Relaxed structures: P63/mmc MoSe2(0001) on I41/a BaWO4(101)

8 cells of MoSe2(0001) on 2 of BaWO4(101), with [1-100] along [010]; the film is strained by +3.9% and −2.2% in the plane and −0.1% along its normal. The learned potential PET-MAD placed the film on the substrate, for up to three pairs of terminations. DFT then relaxed up to 6 Å on each side of the interface, with the rest of the substrate held and the rest of the film rigid, and the same atoms of each slab alone.

The interface (16 Ba, 32 Mo, 64 O, 64 Se and 16 W atoms), relaxed in r2SCAN+rVV10:
192
Lattice="5.609 0 0 0 13.7558 0 0 0 60.48" pbc="T T F"
O 1.74 6.597 7.64
O 4.545 13.475 7.64
Ba 2.881 1.78 7.755
Ba 0.077 8.658 7.755
O 3.427 4.278 7.976
O 0.622 11.156 7.976
O 0.665 3.107 8.536
O 3.47 9.985 8.536
W 2.849 5.766 8.744
W 0.044 12.643 8.744
O 4.247 6.867 9.01
O 1.442 13.745 9.01
O 4.271 1.68 9.947
O 1.466 8.558 9.947
W 5.607 2.856 10.149
W 2.802 9.734 10.149
O 2.076 5.41 10.324
O 4.88 12.288 10.324
O 4.909 4.316 10.902
O 2.105 11.194 10.902
O 1.307 2.246 11.2
O 4.111 9.124 11.2
Ba 0.005 6.857 11.419
Ba 2.809 13.735 11.419
Ba 2.804 4.027 12.703
Ba 0 10.905 12.703
O 4.314 1.781 12.921
O 1.509 8.659 12.921
O 3.521 6.597 13.208
O 0.717 13.475 13.208
O 0.717 5.556 13.673
O 3.521 12.434 13.673
W 0 1.16 13.983
W 2.804 8.038 13.983
O 1.295 2.365 14.23
O 4.1 9.243 14.23
O 4.314 3.966 15.017
O 1.509 10.843 15.017
W 0 5.171 15.263
W 2.804 12.049 15.263
O 4.892 0.775 15.574
O 2.088 7.653 15.574
O 4.892 6.612 16.039
O 2.088 13.49 16.039
O 1.295 4.55 16.326
O 4.1 11.428 16.326
Ba 2.804 2.304 16.544
Ba 0 9.181 16.544
Ba 2.804 6.314 17.824
Ba 0 13.192 17.824
O 4.314 4.068 18.042
O 1.509 10.946 18.042
O 0.717 2.006 18.329
O 3.521 8.884 18.329
O 3.521 0.965 18.794
O 0.717 7.843 18.794
W 0 3.447 19.105
W 2.804 10.325 19.105
O 1.295 4.652 19.351
O 4.1 11.53 19.351
O 4.314 6.253 20.138
O 1.509 13.13 20.138
W 2.804 0.58 20.385
W 0 7.458 20.385
O 4.892 3.062 20.695
O 2.088 9.94 20.695
O 2.088 2.021 21.16
O 4.892 8.899 21.16
O 1.295 6.837 21.447
O 4.1 13.715 21.447
Ba 2.804 4.591 21.665
Ba 0 11.469 21.665
Ba 5.607 1.76 22.944
Ba 2.807 8.638 22.935
O 4.272 6.352 23.195
O 1.456 13.228 23.2
O 0.717 4.294 23.456
O 3.523 11.184 23.469
O 3.551 3.223 24.029
O 0.767 10.092 24.032
W 0.003 5.747 24.212
W 2.798 12.632 24.222
O 4.105 0.085 24.403
O 1.315 6.949 24.391
O 1.389 1.729 25.324
O 4.187 8.623 25.299
W 2.776 2.841 25.601
W 5.593 9.7 25.597
O 4.982 5.469 25.838
O 2.174 12.357 25.851
O 2.182 4.31 26.391
O 5.025 11.171 26.4
Ba 2.777 6.809 26.537
Ba 5.547 13.695 26.558
O 3.906 2.039 26.705
O 1.083 8.849 26.698
Se 4.262 1.071 29.708
Se 1.456 2.788 29.663
Se 4.257 4.509 29.652
Se 1.446 6.235 29.684
Se 4.264 7.975 29.673
Se 1.46 9.704 29.678
Se 4.257 11.405 29.691
Se 1.464 13.111 29.712
Mo 2.366 1.088 31.339
Mo 5.177 2.805 31.32
Mo 2.37 4.508 31.308
Mo 5.158 6.233 31.31
Mo 2.362 7.972 31.317
Mo 5.18 9.688 31.326
Mo 2.374 11.391 31.349
Mo 5.171 13.112 31.355
Se 4.263 1.094 32.982
Se 1.454 2.811 32.971
Se 4.255 4.522 32.96
Se 1.45 6.236 32.95
Se 4.257 7.956 32.958
Se 1.455 9.67 32.982
Se 4.266 11.388 32.993
Se 1.462 13.121 32.991
Se 2.313 1.081 36.203
Se 5.117 2.8 36.203
Se 2.313 4.52 36.203
Se 5.117 6.239 36.203
Se 2.313 7.959 36.203
Se 5.117 9.678 36.203
Se 2.313 11.398 36.203
Se 5.117 13.117 36.203
Mo 4.205 1.081 37.854
Mo 1.401 2.801 37.854
Mo 4.205 4.52 37.854
Mo 1.401 6.239 37.854
Mo 4.205 7.959 37.854
Mo 1.401 9.678 37.854
Mo 4.205 11.398 37.854
Mo 1.401 13.117 37.854
Se 2.314 1.081 39.504
Se 5.118 2.801 39.504
Se 2.314 4.52 39.504
Se 5.118 6.24 39.504
Se 2.314 7.959 39.504
Se 5.118 9.679 39.504
Se 2.314 11.398 39.504
Se 5.118 13.118 39.504
Se 4.194 1.085 42.756
Se 1.389 2.804 42.756
Se 4.194 4.524 42.756
Se 1.389 6.243 42.756
Se 4.194 7.963 42.756
Se 1.389 9.682 42.756
Se 4.194 11.402 42.756
Se 1.389 13.121 42.756
Mo 2.301 1.085 44.405
Mo 5.106 2.804 44.405
Mo 2.301 4.523 44.405
Mo 5.106 6.243 44.405
Mo 2.301 7.962 44.405
Mo 5.106 9.682 44.405
Mo 2.301 11.401 44.405
Mo 5.106 13.121 44.405
Se 4.192 1.083 46.056
Se 1.388 2.803 46.056
Se 4.192 4.522 46.056
Se 1.388 6.242 46.056
Se 4.192 7.961 46.056
Se 1.388 9.681 46.056
Se 4.192 11.4 46.056
Se 1.388 13.12 46.056
Se 2.3 1.088 49.374
Se 5.105 2.807 49.374
Se 2.3 4.527 49.374
Se 5.105 6.246 49.374
Se 2.3 7.966 49.374
Se 5.105 9.685 49.374
Se 2.3 11.405 49.374
Se 5.105 13.124 49.374
Mo 4.194 1.09 51.014
Mo 1.39 2.809 51.014
Mo 4.194 4.529 51.014
Mo 1.39 6.248 51.014
Mo 4.194 7.968 51.014
Mo 1.39 9.687 51.014
Mo 4.194 11.406 51.014
Mo 1.39 13.126 51.014
Se 2.3 1.09 52.66
Se 5.104 2.809 52.66
Se 2.3 4.529 52.66
Se 5.104 6.248 52.66
Se 2.3 7.968 52.66
Se 5.104 9.687 52.66
Se 2.3 11.407 52.66
Se 5.104 13.126 52.66

The strained slab of P63/mmc MoSe2(0001) alone (32 Mo and 64 Se atoms), relaxed in r2SCAN+rVV10:
96
Lattice="5.609 0 0 0 13.7558 0 0 0 38.4" pbc="T T F"
Se 4.232 1.081 7.7
Se 1.428 2.8 7.7
Se 4.232 4.52 7.7
Se 1.428 6.239 7.7
Se 4.232 7.959 7.7
Se 1.428 9.678 7.7
Se 4.232 11.398 7.7
Se 1.428 13.117 7.7
Mo 2.341 1.081 9.345
Mo 5.145 2.8 9.345
Mo 2.341 4.52 9.345
Mo 5.145 6.239 9.345
Mo 2.341 7.959 9.345
Mo 5.145 9.678 9.345
Mo 2.341 11.398 9.345
Mo 5.145 13.117 9.345
Se 4.233 1.081 10.992
Se 1.428 2.8 10.992
Se 4.233 4.52 10.992
Se 1.428 6.239 10.992
Se 4.233 7.959 10.992
Se 1.428 9.678 10.992
Se 4.233 11.398 10.992
Se 1.428 13.117 10.992
Se 2.344 1.076 14.269
Se 5.149 2.796 14.269
Se 2.344 4.515 14.269
Se 5.149 6.235 14.269
Se 2.344 7.954 14.269
Se 5.149 9.674 14.269
Se 2.344 11.393 14.269
Se 5.149 13.113 14.269
Mo 4.237 1.077 15.919
Mo 1.432 2.796 15.919
Mo 4.237 4.516 15.919
Mo 1.432 6.235 15.919
Mo 4.237 7.955 15.919
Mo 1.432 9.674 15.919
Mo 4.237 11.393 15.919
Mo 1.432 13.113 15.919
Se 2.345 1.077 17.57
Se 5.15 2.796 17.57
Se 2.345 4.516 17.57
Se 5.15 6.235 17.57
Se 2.345 7.955 17.57
Se 5.15 9.674 17.57
Se 2.345 11.394 17.57
Se 5.15 13.113 17.57
Se 4.225 1.08 20.822
Se 1.421 2.8 20.822
Se 4.225 4.519 20.822
Se 1.421 6.239 20.822
Se 4.225 7.958 20.822
Se 1.421 9.678 20.822
Se 4.225 11.397 20.822
Se 1.421 13.117 20.822
Mo 2.333 1.08 22.471
Mo 5.137 2.8 22.471
Mo 2.333 4.519 22.471
Mo 5.137 6.238 22.471
Mo 2.333 7.958 22.471
Mo 5.137 9.677 22.471
Mo 2.333 11.397 22.471
Mo 5.137 13.116 22.471
Se 4.224 1.079 24.121
Se 1.419 2.798 24.121
Se 4.224 4.518 24.121
Se 1.419 6.237 24.121
Se 4.224 7.957 24.121
Se 1.419 9.676 24.121
Se 4.224 11.396 24.121
Se 1.419 13.115 24.121
Se 2.332 1.083 27.439
Se 5.137 2.803 27.439
Se 2.332 4.522 27.439
Se 5.137 6.242 27.439
Se 2.332 7.961 27.439
Se 5.137 9.681 27.439
Se 2.332 11.4 27.439
Se 5.137 13.12 27.439
Mo 4.226 1.085 29.08
Mo 1.421 2.804 29.08
Mo 4.226 4.524 29.08
Mo 1.421 6.244 29.08
Mo 4.226 7.963 29.08
Mo 1.421 9.682 29.08
Mo 4.226 11.402 29.08
Mo 1.421 13.121 29.08
Se 2.332 1.085 30.725
Se 5.136 2.805 30.725
Se 2.332 4.524 30.725
Se 5.136 6.244 30.725
Se 2.332 7.963 30.725
Se 5.136 9.683 30.725
Se 2.332 11.402 30.725
Se 5.136 13.122 30.725
